Relaxed structures from a DFT study of these cases:
- (dimethylamino)trimethylsilane adsorbed on chlorinated monoclinic HfO2(-111), with 2.3 terminal Cl and 6.9 bridging Cl per nm²
- the reaction Cl* + SiMe3(NMe2) → NMe2* + SiMe3Cl (SiMe3(NMe2) = (dimethylamino)trimethylsilane) on chlorinated monoclinic HfO2(-111), with 2.3 terminal Cl and 6.9 bridging Cl per nm²

They can include metastable forms and reference structures, such as a clean host or a free molecule. Learned potentials proposed many of the starting structures, and made any amorphous part.

A slab (C5Cl24H15Hf36NO60Si), relaxed in r2SCAN+rVV10 with the first 42 atoms held:
142
Lattice="11.8704 0 0 -4.9449 11.0328 0 0 0 32.5" pbc="T T F"
Cl 4.512 2.11 6
Cl -1.092 5.788 6.001
Cl 5.172 9.465 6
Cl -0.351 2.509 6.469
Cl 5.913 6.187 6.468
Cl 0.31 9.863 6.469
Cl 7.944 3.608 6.684
Cl 2.34 7.286 6.684
Cl -3.265 10.963 6.684
Cl 7.888 0.628 6.99
Cl 2.283 4.305 6.99
Cl -3.322 7.982 6.99
O 10.39 0.469 8.192
Hf 9.594 2.335 8.177
O 4.785 4.146 8.191
Hf 3.989 6.012 8.177
O -0.821 7.824 8.192
Hf -1.616 9.69 8.177
Hf 3.752 2.41 8.281
Hf -1.853 6.087 8.281
Hf 4.412 9.765 8.281
O 4.139 0.48 8.472
O -1.466 4.158 8.473
O 4.799 7.835 8.473
Hf 6.124 0.074 8.667
Hf 0.519 3.752 8.666
Hf 6.784 7.429 8.666
O 1.78 2.051 8.759
O 8.045 5.728 8.76
O 2.44 9.406 8.759
Hf 0.452 0.42 8.874
Hf 6.717 4.098 8.874
Hf 1.112 7.775 8.874
O 5.896 2.092 9.122
O 0.29 5.77 9.122
O 6.556 9.447 9.122
O -0.585 2.196 9.509
O 5.68 5.873 9.509
O 0.076 9.551 9.509
O 8.383 2.891 9.671
O 2.778 6.569 9.671
O -2.828 10.246 9.671
O 3.759 2.921 10.388
O -1.846 6.598 10.388
O 4.42 10.276 10.388
O 6.624 0.19 10.747
O 1.019 3.868 10.747
O 7.284 7.545 10.747
O 0.229 0.289 10.985
O 6.495 3.966 10.985
O 0.89 7.644 10.985
Hf 5.439 2.032 11.283
Hf -0.167 5.71 11.283
Hf 6.099 9.387 11.283
O 4.191 0.409 11.449
O -1.413 4.086 11.451
O 4.852 7.764 11.45
Hf -0.273 2.315 11.622
Hf 5.992 5.993 11.622
Hf 0.387 9.671 11.624
Hf 8.528 3.477 11.667
Hf 2.922 7.155 11.667
Hf -2.683 10.833 11.667
O 9.672 1.691 11.829
O 4.067 5.369 11.828
O -1.538 9.047 11.829
Hf 8.428 0.061 11.981
Hf 2.824 3.739 11.981
Hf -2.782 7.417 11.98
O 1.754 1.82 12.296
O 8.02 5.497 12.295
O 2.413 9.176 12.295
O 7.238 1.908 12.516
O 1.634 5.585 12.516
O -3.972 9.265 12.515
O 4.495 2.84 12.883
O -1.107 6.522 12.882
O 5.157 10.198 12.883
O -0.124 2.904 13.643
O 6.145 6.585 13.641
O 0.534 10.261 13.644
O 8.844 3.584 13.751
O 3.239 7.265 13.75
O -2.364 10.942 13.752
O 7.976 0.001 14.145
O 2.37 3.678 14.145
O -3.233 7.357 14.143
Hf 1.548 1.677 14.413
Hf 7.813 5.355 14.411
Hf 2.204 9.034 14.413
O 0.207 0.059 14.506
O 6.473 3.738 14.505
O 0.868 7.411 14.505
Hf 7.729 2.022 14.571
Hf 2.128 5.699 14.57
Hf -3.477 9.378 14.57
O 9.714 1.622 14.815
O 4.113 5.301 14.802
O -1.493 8.977 14.812
Hf 4.5 3.368 14.987
Hf -1.104 7.046 14.987
Hf 5.159 10.724 14.988
O 3.459 1.63 15.126
Hf -1.354 3.442 15.137
O -2.139 5.305 15.11
Hf 4.911 7.122 15.133
O 4.121 8.985 15.117
Hf -0.692 10.799 15.147
Cl 5.983 1.467 16.261
Cl 0.381 5.145 16.266
Cl 6.644 8.82 16.262
Cl 0.317 2.169 16.609
Cl 6.578 5.845 16.605
Cl 0.975 9.521 16.6
Cl 8.588 3.263 16.813
Cl 2.987 6.938 16.811
Cl -2.632 10.605 16.805
Cl 3.791 3.69 17.28
Cl -1.831 7.327 17.283
Cl 4.456 11.022 17.293
H 2.647 1.53 18.947
H 6.969 1.673 18.958
H 2.282 10.371 19.126
H -1.681 9.313 19.296
H 5.466 2.467 19.45
N 5.49 0.376 19.695
C 6.164 1.667 19.702
H 1.014 9.36 19.826
C 1.506 10.331 19.896
C 2.812 1.575 20.025
H 3.155 2.584 20.263
C -1.661 9.591 20.351
H 1.846 1.434 20.519
Si 4.001 0.262 20.61
H 6.63 1.903 20.674
H -2.69 9.562 20.72
H -1.104 8.821 20.889
H 2.015 10.39 20.873
C 4.317 0.519 22.442
H 4.727 1.511 22.645
H 0.076 10.814 22.835
H 3.392 0.425 23.016

A slab (C5Cl24H15Hf36NO60Si), relaxed in r2SCAN+rVV10 with the first 42 atoms held:
142
Lattice="11.8704 0 0 -4.9449 11.0328 0 0 0 32.5" pbc="T T F"
Cl 4.512 2.11 6
Cl -1.092 5.788 6.001
Cl 5.172 9.465 6
Cl -0.351 2.509 6.469
Cl 5.913 6.187 6.468
Cl 0.31 9.863 6.469
Cl 7.944 3.608 6.684
Cl 2.34 7.286 6.684
Cl -3.265 10.963 6.684
Cl 7.888 0.628 6.99
Cl 2.283 4.305 6.99
Cl -3.322 7.982 6.99
O 10.39 0.469 8.192
Hf 9.594 2.335 8.177
O 4.785 4.146 8.191
Hf 3.989 6.012 8.177
O -0.821 7.824 8.192
Hf -1.616 9.69 8.177
Hf 3.752 2.41 8.281
Hf -1.853 6.087 8.281
Hf 4.412 9.765 8.281
O 4.139 0.48 8.472
O -1.466 4.158 8.473
O 4.799 7.835 8.473
Hf 6.124 0.074 8.667
Hf 0.519 3.752 8.666
Hf 6.784 7.429 8.666
O 1.78 2.051 8.759
O 8.045 5.728 8.76
O 2.44 9.406 8.759
Hf 0.452 0.42 8.874
Hf 6.717 4.098 8.874
Hf 1.112 7.775 8.874
O 5.896 2.092 9.122
O 0.29 5.77 9.122
O 6.556 9.447 9.122
O -0.585 2.196 9.509
O 5.68 5.873 9.509
O 0.076 9.551 9.509
O 8.383 2.891 9.671
O 2.778 6.569 9.671
O -2.828 10.246 9.671
O 3.759 2.922 10.388
O -1.846 6.599 10.389
O 4.42 10.276 10.388
O 6.624 0.19 10.747
O 1.019 3.868 10.747
O 7.284 7.545 10.747
O 0.229 0.289 10.985
O 6.495 3.967 10.985
O 0.89 7.644 10.986
Hf 5.438 2.032 11.282
Hf -0.167 5.71 11.284
Hf 6.099 9.387 11.283
O -1.413 4.087 11.45
O 4.191 0.409 11.45
O 4.852 7.764 11.452
Hf -0.273 2.316 11.623
Hf 5.993 5.992 11.622
Hf 0.387 9.67 11.622
Hf 8.528 3.478 11.667
Hf 2.922 7.154 11.668
Hf -2.683 10.833 11.668
O 9.672 1.692 11.83
O 4.067 5.368 11.829
O -1.538 9.047 11.828
Hf 8.429 0.062 11.98
Hf 2.823 3.739 11.982
Hf -2.781 7.417 11.982
O 1.753 1.82 12.296
O 8.021 5.498 12.295
O 2.415 9.174 12.296
O 7.239 1.909 12.514
O 1.632 5.585 12.518
O -3.971 9.263 12.517
O 4.496 2.841 12.882
O -1.109 6.521 12.884
O 5.158 10.2 12.882
O -0.124 2.908 13.643
O 6.143 6.581 13.642
O 0.539 10.261 13.642
O 8.848 3.586 13.75
O 3.236 7.261 13.751
O -2.366 10.942 13.752
O 7.978 0.002 14.142
O 2.37 3.679 14.147
O -3.236 7.355 14.146
Hf 1.546 1.679 14.415
Hf 7.816 5.354 14.412
Hf 2.208 9.033 14.411
O 0.208 0.056 14.505
O 6.473 3.737 14.503
O 0.867 7.414 14.509
Hf 7.733 2.023 14.567
Hf 2.123 5.7 14.574
Hf -3.478 9.377 14.573
O 9.717 1.624 14.814
O 4.109 5.301 14.81
O -1.493 8.978 14.803
Hf 4.502 3.37 14.986
Hf -1.105 7.047 14.992
Hf 5.161 10.725 14.988
O 3.462 1.631 15.12
Hf -1.348 3.443 15.143
O -2.138 5.306 15.117
Hf 4.912 7.12 15.134
O 4.126 8.983 15.106
Hf -0.694 10.8 15.135
Cl 5.988 1.459 16.258
Cl 0.38 5.149 16.28
Cl 6.643 8.829 16.268
Cl 0.316 2.168 16.603
Cl 6.583 5.851 16.605
Cl 0.967 9.517 16.606
Cl 8.573 3.263 16.8
Cl 2.988 6.943 16.811
Cl -2.619 10.616 16.812
Cl 3.829 3.672 17.29
Cl -1.846 7.356 17.279
Cl 4.422 11.011 17.281
H 2.074 1.945 18.966
H 1.935 5.285 18.964
H -2.071 4.711 19.063
H 9.82 2.3 19.154
H -0.706 5.631 19.687
H -0.639 1.446 19.765
N -0.467 3.543 19.762
C -1.301 4.731 19.843
C 10.611 2.332 19.909
C 2.049 2.063 20.05
C 1.958 5.15 20.047
H 3.009 5.112 20.345
H 3.083 2.15 20.392
H 1.638 1.15 20.486
H 1.518 6.035 20.511
Si 1.084 3.581 20.558
H -1.824 4.825 20.81
H 10.124 2.255 20.896
C 0.902 3.569 22.425
H 0.378 2.673 22.768
H 0.34 4.438 22.779
H 1.877 3.586 22.919

A slab (C5Cl24H15Hf36NO60Si), relaxed in r2SCAN+rVV10 with the first 42 atoms held:
142
Lattice="11.8704 0 0 -4.9449 11.0328 0 0 0 32.5" pbc="T T F"
Cl 4.512 2.11 6
Cl -1.092 5.788 6.001
Cl 5.172 9.465 6
Cl -0.351 2.509 6.469
Cl 5.913 6.187 6.468
Cl 0.31 9.863 6.469
Cl 7.944 3.608 6.684
Cl 2.34 7.286 6.684
Cl -3.265 10.963 6.684
Cl 7.888 0.628 6.99
Cl 2.283 4.305 6.99
Cl -3.322 7.982 6.99
O 10.39 0.469 8.192
Hf 9.594 2.335 8.177
O 4.785 4.146 8.191
Hf 3.989 6.012 8.177
O -0.821 7.824 8.192
Hf -1.616 9.69 8.177
Hf 3.752 2.41 8.281
Hf -1.853 6.087 8.281
Hf 4.412 9.765 8.281
O 4.139 0.48 8.472
O -1.466 4.158 8.473
O 4.799 7.835 8.473
Hf 6.124 0.074 8.667
Hf 0.519 3.752 8.666
Hf 6.784 7.429 8.666
O 1.78 2.051 8.759
O 8.045 5.728 8.76
O 2.44 9.406 8.759
Hf 0.452 0.42 8.874
Hf 6.717 4.098 8.874
Hf 1.112 7.775 8.874
O 5.896 2.092 9.122
O 0.29 5.77 9.122
O 6.556 9.447 9.122
O -0.585 2.196 9.509
O 5.68 5.873 9.509
O 0.076 9.551 9.509
O 8.383 2.891 9.671
O 2.778 6.569 9.671
O -2.828 10.246 9.671
O 3.76 2.921 10.388
O -1.846 6.599 10.389
O 4.42 10.276 10.387
O 6.624 0.19 10.747
O 1.019 3.867 10.747
O 7.284 7.546 10.747
O 0.23 0.289 10.986
O 6.495 3.967 10.985
O 0.89 7.644 10.985
Hf 5.439 2.032 11.283
Hf -0.167 5.71 11.284
Hf 6.099 9.387 11.282
O 4.192 0.409 11.452
O -1.413 4.087 11.452
O 4.852 7.764 11.45
Hf -0.272 2.315 11.622
Hf 5.992 5.993 11.623
Hf 0.387 9.67 11.623
Hf 8.528 3.478 11.667
Hf 2.922 7.155 11.668
Hf -2.683 10.831 11.668
O 9.673 1.692 11.826
O 4.067 5.368 11.829
O -1.538 9.046 11.829
Hf 8.428 0.063 11.979
Hf 2.824 3.739 11.981
Hf -2.782 7.417 11.982
O 1.756 1.818 12.296
O 8.02 5.498 12.293
O 2.415 9.174 12.295
O 7.239 1.909 12.516
O 1.633 5.586 12.517
O -3.973 9.263 12.518
O 4.497 2.843 12.883
O -1.107 6.522 12.883
O 5.156 10.199 12.882
O -0.118 2.908 13.641
O 6.141 6.584 13.641
O 0.536 10.257 13.644
O 8.844 3.587 13.75
O 3.24 7.263 13.751
O -2.366 10.938 13.753
O 7.975 0 14.139
O 2.374 3.678 14.145
O -3.235 7.357 14.147
Hf 1.548 1.677 14.412
Hf 7.812 5.355 14.411
Hf 2.208 9.032 14.412
O 0.208 0.059 14.504
O 6.474 3.733 14.505
O 0.869 7.413 14.511
Hf 7.733 2.021 14.572
Hf 2.13 5.699 14.571
Hf -3.482 9.377 14.575
O 9.719 1.625 14.795
O 4.115 5.3 14.811
O -1.496 8.977 14.815
Hf 4.501 3.368 14.988
Hf -1.103 7.047 14.991
Hf 5.159 10.724 14.981
O 3.464 1.627 15.113
Hf -1.353 3.443 15.133
O -2.14 5.307 15.112
Hf 4.915 7.121 15.143
O 4.123 8.983 15.115
Hf -0.693 10.797 15.14
Cl 5.984 1.471 16.268
Cl 0.384 5.136 16.263
Cl 6.638 8.833 16.275
Cl 0.302 2.156 16.609
Cl 6.59 5.853 16.591
Cl 0.981 9.525 16.61
Cl 8.592 3.269 16.81
Cl 2.986 6.928 16.813
Cl -2.618 10.613 16.818
Cl 9.326 0.018 17.252
Cl 3.772 3.66 17.284
Cl -1.797 7.338 17.293
H 6.68 10.19 18.826
H 3.503 8.88 18.963
H 7.731 6.17 19.139
H 5.514 5.294 19.206
H 8.057 7.833 19.617
H 4.161 6.301 19.718
N 6.029 7.273 19.698
C 7.444 6.959 19.84
C 5.214 6.083 19.903
C 6.572 10.153 19.91
C 3.684 9.004 20.031
H 11.079 0.073 20.22
H 3.376 10.018 20.297
H -4.302 10.092 20.354
Si 5.481 8.742 20.473
H 3.035 8.313 20.573
H 5.307 5.669 20.921
H 7.703 6.604 20.852
C 5.618 8.618 22.341
H 5.025 7.787 22.732
H 6.653 8.466 22.657
H 5.26 9.53 22.824

A slab (C5Cl24H15Hf36NO60Si), relaxed in r2SCAN+rVV10 with the first 42 atoms held:
142
Lattice="11.8704 0 0 -4.9449 11.0328 0 0 0 32.5" pbc="T T F"
Cl 4.512 2.11 6
Cl -1.092 5.788 6.001
Cl 5.172 9.465 6
Cl -0.351 2.509 6.469
Cl 5.913 6.187 6.468
Cl 0.31 9.863 6.469
Cl 7.944 3.608 6.684
Cl 2.34 7.286 6.684
Cl -3.265 10.963 6.684
Cl 7.888 0.628 6.99
Cl 2.283 4.305 6.99
Cl -3.322 7.982 6.99
O 10.39 0.469 8.192
Hf 9.594 2.335 8.177
O 4.785 4.146 8.191
Hf 3.989 6.012 8.177
O -0.821 7.824 8.192
Hf -1.616 9.69 8.177
Hf 3.752 2.41 8.281
Hf -1.853 6.087 8.281
Hf 4.412 9.765 8.281
O 4.139 0.48 8.472
O -1.466 4.158 8.473
O 4.799 7.835 8.473
Hf 6.124 0.074 8.667
Hf 0.519 3.752 8.666
Hf 6.784 7.429 8.666
O 1.78 2.051 8.759
O 8.045 5.728 8.76
O 2.44 9.406 8.759
Hf 0.452 0.42 8.874
Hf 6.717 4.098 8.874
Hf 1.112 7.775 8.874
O 5.896 2.092 9.122
O 0.29 5.77 9.122
O 6.556 9.447 9.122
O -0.585 2.196 9.509
O 5.68 5.873 9.509
O 0.076 9.551 9.509
O 8.383 2.891 9.671
O 2.778 6.569 9.671
O -2.828 10.246 9.671
O 3.76 2.922 10.388
O -1.846 6.598 10.388
O 4.42 10.276 10.388
O 6.624 0.19 10.747
O 1.019 3.868 10.747
O 7.284 7.545 10.747
O 0.23 0.289 10.985
O 6.495 3.967 10.985
O 0.89 7.644 10.985
Hf 5.438 2.032 11.284
Hf -0.167 5.71 11.284
Hf 6.099 9.387 11.283
O 4.191 0.409 11.449
O -1.413 4.087 11.452
O 4.852 7.764 11.452
Hf -0.273 2.315 11.623
Hf 5.992 5.992 11.622
Hf 0.388 9.671 11.622
Hf 8.528 3.477 11.667
Hf 2.922 7.155 11.668
Hf -2.683 10.832 11.667
O 9.672 1.691 11.829
O 4.067 5.369 11.829
O -1.538 9.047 11.828
Hf 8.429 0.061 11.981
Hf 2.824 3.739 11.982
Hf -2.781 7.417 11.981
O 1.755 1.82 12.296
O 8.02 5.497 12.296
O 2.414 9.175 12.295
O 7.238 1.908 12.517
O 1.633 5.584 12.518
O -3.972 9.264 12.515
O 4.496 2.841 12.885
O -1.108 6.522 12.883
O 5.157 10.197 12.882
O -0.122 2.904 13.642
O 6.143 6.583 13.642
O 0.537 10.264 13.639
O 8.844 3.585 13.75
O 3.238 7.263 13.752
O -2.364 10.941 13.751
O 7.976 0.002 14.145
O 2.37 3.677 14.148
O -3.235 7.356 14.144
Hf 1.55 1.676 14.413
Hf 7.813 5.355 14.412
Hf 2.205 9.035 14.415
O 0.208 0.058 14.506
O 6.473 3.736 14.508
O 0.868 7.411 14.508
Hf 7.731 2.023 14.572
Hf 2.126 5.699 14.572
Hf -3.477 9.377 14.572
O 9.716 1.623 14.81
O 4.111 5.3 14.808
O -1.491 8.977 14.807
Hf 4.5 3.368 14.994
Hf -1.105 7.046 14.989
Hf 5.16 10.724 14.988
O 3.465 1.627 15.122
Hf -1.352 3.442 15.136
O -2.139 5.305 15.109
Hf 4.911 7.121 15.134
O 4.122 8.985 15.116
Hf -0.689 10.796 15.139
Cl 5.987 1.472 16.269
Cl 0.379 5.149 16.271
Cl 6.643 8.82 16.263
Cl 0.317 2.17 16.607
Cl 6.576 5.843 16.606
Cl 0.981 9.532 16.601
Cl 8.593 3.263 16.811
Cl 2.985 6.937 16.813
Cl -2.631 10.606 16.803
Cl 3.784 3.675 17.288
Cl -1.843 7.34 17.281
Cl 4.453 11.024 17.286
H 4.133 0.884 18.702
H 7.37 1.484 18.947
H 0.624 8.035 19.188
H 2.94 8.749 19.269
C 4.106 0.86 19.794
H -0.651 9.107 19.755
N 1.296 9.89 19.905
C 7.057 1.66 19.978
H 6.649 2.672 20.039
C 0.369 8.776 19.955
H 3.356 10.288 20.021
H 3.313 0.172 20.095
H 3.814 1.86 20.125
C 2.666 9.445 20.072
Si 5.77 0.414 20.516
H 7.953 1.632 20.602
H 0.379 8.255 20.926
H 2.828 8.923 21.029
C 5.634 0.435 22.386
H -0.073 10.767 22.737
H 5.365 1.426 22.759
H 6.582 0.154 22.854

A slab (C5Cl24H15Hf36NO60Si), relaxed in r2SCAN+rVV10 with the first 42 atoms held:
142
Lattice="11.8704 0 0 -4.9449 11.0328 0 0 0 32.5" pbc="T T F"
Cl 4.512 2.11 6
Cl -1.092 5.788 6.001
Cl 5.172 9.465 6
Cl -0.351 2.509 6.469
Cl 5.913 6.187 6.468
Cl 0.31 9.863 6.469
Cl 7.944 3.608 6.684
Cl 2.34 7.286 6.684
Cl -3.265 10.963 6.684
Cl 7.888 0.628 6.99
Cl 2.283 4.305 6.99
Cl -3.322 7.982 6.99
O 10.39 0.469 8.192
Hf 9.594 2.335 8.177
O 4.785 4.146 8.191
Hf 3.989 6.012 8.177
O -0.821 7.824 8.192
Hf -1.616 9.69 8.177
Hf 3.752 2.41 8.281
Hf -1.853 6.087 8.281
Hf 4.412 9.765 8.281
O 4.139 0.48 8.472
O -1.466 4.158 8.473
O 4.799 7.835 8.473
Hf 6.124 0.074 8.667
Hf 0.519 3.752 8.666
Hf 6.784 7.429 8.666
O 1.78 2.051 8.759
O 8.045 5.728 8.76
O 2.44 9.406 8.759
Hf 0.452 0.42 8.874
Hf 6.717 4.098 8.874
Hf 1.112 7.775 8.874
O 5.896 2.092 9.122
O 0.29 5.77 9.122
O 6.556 9.447 9.122
O -0.585 2.196 9.509
O 5.68 5.873 9.509
O 0.076 9.551 9.509
O 8.383 2.891 9.671
O 2.778 6.569 9.671
O -2.828 10.246 9.671
O 3.759 2.922 10.389
O -1.846 6.598 10.387
O 4.42 10.276 10.388
O 6.624 0.19 10.748
O 1.019 3.868 10.747
O 7.283 7.545 10.747
O 0.229 0.289 10.985
O 6.495 3.967 10.985
O 0.89 7.644 10.985
Hf 5.438 2.033 11.284
Hf -0.166 5.71 11.283
Hf 6.099 9.387 11.282
O 4.192 0.41 11.45
O -1.413 4.087 11.452
O 4.851 7.764 11.451
Hf -0.272 2.315 11.622
Hf 5.992 5.992 11.623
Hf 0.387 9.671 11.624
Hf 8.528 3.477 11.667
Hf 2.923 7.155 11.668
Hf -2.682 10.833 11.667
O 9.672 1.691 11.829
O 4.067 5.369 11.83
O -1.538 9.047 11.829
Hf 8.429 0.061 11.981
Hf 2.824 3.739 11.982
Hf -2.782 7.418 11.98
O 1.756 1.82 12.295
O 8.02 5.497 12.295
O 2.413 9.175 12.296
O 7.238 1.908 12.516
O 1.633 5.585 12.518
O -3.972 9.265 12.513
O 4.496 2.842 12.885
O -1.106 6.525 12.881
O 5.156 10.196 12.882
O -0.122 2.903 13.641
O 6.142 6.582 13.643
O 0.535 10.261 13.646
O 8.843 3.584 13.748
O -2.363 10.941 13.75
O 3.239 7.263 13.752
O 7.976 0.001 14.145
O 2.37 3.677 14.148
O -3.235 7.357 14.142
Hf 1.549 1.675 14.412
Hf 7.813 5.355 14.412
Hf 2.206 9.034 14.414
O 0.206 0.059 14.503
O 6.472 3.737 14.506
O 0.869 7.412 14.507
Hf 7.729 2.023 14.571
Hf 2.127 5.699 14.573
Hf -3.478 9.378 14.568
O 9.714 1.623 14.812
O 4.11 5.3 14.811
O -1.493 8.978 14.813
Hf 4.501 3.368 14.993
Hf -1.104 7.048 14.987
Hf 5.16 10.724 14.986
O 3.463 1.628 15.12
Hf -1.353 3.443 15.132
O -2.136 5.306 15.1
Hf 4.911 7.121 15.136
O 4.122 8.985 15.118
Hf -0.691 10.799 15.147
Cl 5.985 1.468 16.265
Cl 0.379 5.149 16.269
Cl 6.644 8.819 16.26
Cl 0.315 2.171 16.606
Cl 6.576 5.844 16.607
Cl 0.976 9.522 16.606
Cl 8.591 3.273 16.802
Cl 2.987 6.938 16.816
Cl -2.641 10.614 16.795
Cl 3.787 3.67 17.291
Cl -1.847 7.328 17.278
Cl 4.46 11.021 17.291
H 7.447 1.541 18.753
H 2.885 0.951 19.237
H -1.689 9.595 19.237
H 2.453 9.55 19.178
H 6.341 2.625 19.605
H -0.104 8.938 19.628
N 4.7 0.004 19.74
C 7.038 1.793 19.732
H 4.125 2.028 19.869
C -0.825 9.71 19.897
C 3.693 1.032 19.972
C 2.393 9.825 20.233
H 7.868 2.149 20.347
Si 6.249 0.287 20.503
H 3.41 10.052 20.565
H 2.051 8.954 20.797
H -1.174 9.514 20.926
H 3.236 0.956 20.973
C 6.04 0.572 22.345
H 5.454 1.471 22.549
H 7.01 0.695 22.834
H 0.589 10.764 22.826

A slab (C5Cl24H15Hf36NO60Si), relaxed in r2SCAN+rVV10 with the first 42 atoms held:
142
Lattice="11.8704 0 0 -4.9449 11.0328 0 0 0 32.5" pbc="T T F"
Cl 4.512 2.11 6
Cl -1.092 5.788 6.001
Cl 5.172 9.465 6
Cl -0.351 2.509 6.469
Cl 5.913 6.187 6.468
Cl 0.31 9.863 6.469
Cl 7.944 3.608 6.684
Cl 2.34 7.286 6.684
Cl -3.265 10.963 6.684
Cl 7.888 0.628 6.99
Cl 2.283 4.305 6.99
Cl -3.322 7.982 6.99
O 10.39 0.469 8.192
Hf 9.594 2.335 8.177
O 4.785 4.146 8.191
Hf 3.989 6.012 8.177
O -0.821 7.824 8.192
Hf -1.616 9.69 8.177
Hf 3.752 2.41 8.281
Hf -1.853 6.087 8.281
Hf 4.412 9.765 8.281
O 4.139 0.48 8.472
O -1.466 4.158 8.473
O 4.799 7.835 8.473
Hf 6.124 0.074 8.667
Hf 0.519 3.752 8.666
Hf 6.784 7.429 8.666
O 1.78 2.051 8.759
O 8.045 5.728 8.76
O 2.44 9.406 8.759
Hf 0.452 0.42 8.874
Hf 6.717 4.098 8.874
Hf 1.112 7.775 8.874
O 5.896 2.092 9.122
O 0.29 5.77 9.122
O 6.556 9.447 9.122
O -0.585 2.196 9.509
O 5.68 5.873 9.509
O 0.076 9.551 9.509
O 8.383 2.891 9.671
O 2.778 6.569 9.671
O -2.828 10.246 9.671
O 3.76 2.921 10.387
O -1.845 6.599 10.389
O 4.419 10.276 10.388
O 6.624 0.19 10.748
O 1.019 3.868 10.747
O 7.284 7.545 10.747
O 0.229 0.289 10.985
O 6.495 3.966 10.985
O 0.89 7.644 10.985
Hf 5.439 2.032 11.282
Hf -0.167 5.71 11.284
Hf 6.098 9.387 11.283
O 4.192 0.409 11.452
O -1.413 4.087 11.451
O 4.852 7.764 11.451
Hf -0.273 2.315 11.622
Hf 5.993 5.993 11.623
Hf 0.387 9.67 11.623
Hf 8.527 3.477 11.668
Hf 2.923 7.154 11.668
Hf -2.682 10.831 11.667
O 9.672 1.691 11.827
O 4.067 5.369 11.828
O -1.538 9.046 11.829
Hf 8.429 0.062 11.981
Hf 2.823 3.741 11.979
Hf -2.782 7.416 11.981
O 1.756 1.818 12.294
O 8.02 5.498 12.294
O 2.415 9.174 12.297
O 7.238 1.908 12.518
O 1.633 5.587 12.518
O -3.973 9.262 12.516
O 4.498 2.845 12.881
O -1.107 6.522 12.884
O 5.156 10.198 12.884
O -0.12 2.905 13.64
O 6.142 6.585 13.642
O 0.537 10.257 13.644
O -2.366 10.936 13.75
O 8.844 3.586 13.751
O 3.241 7.262 13.753
O 7.974 0 14.146
O 2.373 3.678 14.14
O -3.234 7.357 14.146
Hf 1.548 1.677 14.41
Hf 7.812 5.357 14.414
Hf 2.21 9.031 14.413
O 0.208 0.059 14.505
O 6.474 3.734 14.506
O 0.87 7.412 14.512
Hf 7.733 2.022 14.574
Hf 2.131 5.698 14.574
Hf -3.48 9.377 14.569
O 9.718 1.623 14.801
O 4.116 5.299 14.811
O -1.495 8.976 14.816
Hf 4.501 3.367 14.981
Hf -1.103 7.046 14.991
Hf 5.159 10.724 14.987
O 3.468 1.624 15.102
Hf -1.353 3.444 15.133
O -2.14 5.307 15.114
Hf 4.916 7.119 15.145
O 4.124 8.982 15.118
Hf -0.692 10.796 15.138
Cl 5.981 1.479 16.274
Cl 0.382 5.14 16.265
Cl 6.642 8.831 16.265
Cl 0.309 2.163 16.604
Cl 6.592 5.852 16.6
Cl 0.981 9.529 16.608
Cl 8.595 3.261 16.81
Cl 2.988 6.933 16.816
Cl -2.619 10.616 16.815
Cl 9.367 0.004 17.277
Cl 3.726 3.651 17.264
Cl -1.804 7.34 17.294
H 6.093 3.928 18.84
H 7.443 8.163 18.878
H 5.118 8.842 18.987
H 3.309 5.348 19.562
H 7.951 6.649 19.617
H 7.551 4.352 19.746
N 5.883 7.03 19.729
C 7.262 7.488 19.723
C 6.481 4.149 19.835
H 3.928 7.802 19.773
C 4.961 8.148 19.821
H 6.372 3.247 20.444
C 3.707 5.259 20.575
Si 5.548 5.567 20.619
H 7.53 8.04 20.638
H 5.084 8.732 20.749
H 3.493 4.245 20.922
H 3.161 5.949 21.222
C 6.107 5.723 22.404
H 7.185 5.883 22.472
H 5.615 6.561 22.904
H 5.875 4.819 22.973
